Relaxed structures: Fm-3m ScAs(100) on Fm-3m Cu(100)

4 cells of ScAs(100) on 9 of Cu(100), with [01-1] along [011]; the film is strained by −2.1% and −2.1% in the plane and +1.1% along its normal. The learned potential PET-MAD placed the film on the substrate, for up to three pairs of terminations. DFT then relaxed up to 6 Å on each side of the interface, with the rest of the substrate held and the rest of the film rigid, and the same atoms of each slab alone.

The interface (20 As, 63 Cu and 20 Sc atoms), relaxed in r2SCAN+rVV10:
103
Lattice="7.5718 0 0 0 7.5718 0 0 0 38.4" pbc="T T F"
Cu 0 2.523 7.239
Cu 2.524 2.523 7.239
Cu 5.048 2.523 7.239
Cu 0 5.047 7.239
Cu 2.524 5.047 7.239
Cu 5.048 5.047 7.239
Cu 0 7.57 7.239
Cu 2.524 7.57 7.239
Cu 5.048 7.57 7.239
Cu 1.261 1.261 8.957
Cu 3.785 1.261 8.957
Cu 6.309 1.261 8.957
Cu 1.261 3.784 8.957
Cu 3.785 3.784 8.957
Cu 6.309 3.784 8.957
Cu 1.261 6.308 8.957
Cu 3.785 6.308 8.957
Cu 6.309 6.308 8.957
Cu 0.001 0.001 10.735
Cu 2.525 0.001 10.735
Cu 5.048 0.001 10.735
Cu 0.001 2.525 10.735
Cu 2.525 2.525 10.735
Cu 5.048 2.525 10.735
Cu 0.001 5.049 10.735
Cu 2.525 5.049 10.735
Cu 5.048 5.049 10.735
Cu 1.262 1.262 12.489
Cu 3.786 1.262 12.489
Cu 6.31 1.262 12.489
Cu 1.262 3.786 12.489
Cu 3.786 3.786 12.489
Cu 6.31 3.786 12.489
Cu 1.262 6.31 12.489
Cu 3.786 6.31 12.489
Cu 6.31 6.31 12.489
Cu 2.547 2.546 14.261
Cu 5.048 2.547 14.268
Cu 7.549 2.546 14.26
Cu 2.547 5.047 14.269
Cu 5.048 5.048 14.296
Cu 7.548 5.048 14.269
Cu 2.546 7.548 14.261
Cu 5.048 7.547 14.269
Cu 7.549 7.548 14.261
Cu 1.262 1.261 15.913
Cu 3.812 1.26 16.016
Cu 6.283 1.261 16.016
Cu 1.262 3.812 16.015
Cu 1.26 6.282 16.017
Cu 3.795 3.793 16.107
Cu 6.302 3.793 16.108
Cu 3.792 6.3 16.108
Cu 6.3 6.3 16.108
Cu 0.025 0.027 17.72
Cu 2.495 0.026 17.72
Cu 0.029 2.496 17.719
Cu 2.498 2.495 17.717
Cu 5.049 2.52 17.9
Cu 0 5.046 17.899
Cu 2.522 5.045 17.899
Cu 5.047 5.045 17.916
Cu 5.046 7.57 17.899
As 1.26 1.254 19.712
As 5.045 1.254 20.064
As 1.259 5.04 20.064
Sc 3.172 3.167 20.277
Sc 6.918 3.167 20.278
As 5.045 5.039 20.268
Sc 3.173 6.912 20.278
Sc 6.918 6.912 20.278
As 3.142 3.135 22.932
As 6.949 3.135 22.933
As 3.142 6.942 22.933
As 6.949 6.942 22.933
Sc 1.259 1.252 22.991
Sc 5.045 1.252 22.956
Sc 1.259 5.038 22.956
Sc 5.045 5.038 22.991
As 1.259 1.252 25.692
As 5.045 1.252 25.692
Sc 3.152 3.145 25.692
Sc 6.938 3.145 25.692
As 1.259 5.038 25.692
As 5.045 5.038 25.692
Sc 3.152 6.931 25.692
Sc 6.938 6.931 25.692
As 3.152 3.147 28.431
As 6.938 3.147 28.431
As 3.152 6.933 28.431
As 6.938 6.933 28.431
Sc 1.261 1.256 28.451
Sc 5.047 1.256 28.451
Sc 1.261 5.041 28.451
Sc 5.047 5.041 28.451
Sc 3.152 3.15 31.091
Sc 6.938 3.15 31.091
Sc 3.152 6.936 31.091
Sc 6.938 6.936 31.091
As 1.261 1.255 31.288
As 5.047 1.255 31.288
As 1.261 5.041 31.288
As 5.047 5.041 31.288

The strained slab of Fm-3m ScAs(100) alone (20 As and 20 Sc atoms), relaxed in r2SCAN+rVV10:
40
Lattice="7.5718 0 0 0 7.5718 0 0 0 25.6" pbc="T T F"
As 1.259 1.247 7.197
As 5.045 1.248 7.197
As 1.259 5.034 7.197
As 5.045 5.034 7.197
Sc 3.152 3.14 7.395
Sc 6.938 3.14 7.395
Sc 3.152 6.926 7.395
Sc 6.938 6.926 7.395
Sc 1.259 1.246 10.02
Sc 5.045 1.246 10.02
Sc 1.259 5.032 10.02
Sc 5.045 5.032 10.02
As 3.152 3.139 10.067
As 6.938 3.139 10.067
As 3.152 6.925 10.067
As 6.938 6.925 10.067
As 1.259 1.246 12.798
As 5.045 1.246 12.798
Sc 3.152 3.139 12.798
Sc 6.938 3.139 12.798
As 1.259 5.032 12.798
As 5.045 5.032 12.798
Sc 3.152 6.925 12.798
Sc 6.938 6.925 12.798
As 3.152 3.14 15.537
As 6.938 3.14 15.537
As 3.152 6.926 15.537
As 6.938 6.926 15.537
Sc 1.262 1.249 15.558
Sc 5.048 1.249 15.558
Sc 1.262 5.035 15.558
Sc 5.048 5.035 15.558
Sc 3.152 3.143 18.198
Sc 6.938 3.143 18.198
Sc 3.152 6.929 18.198
Sc 6.938 6.929 18.198
As 1.262 1.248 18.394
As 5.048 1.248 18.394
As 1.262 5.034 18.394
As 5.048 5.034 18.394
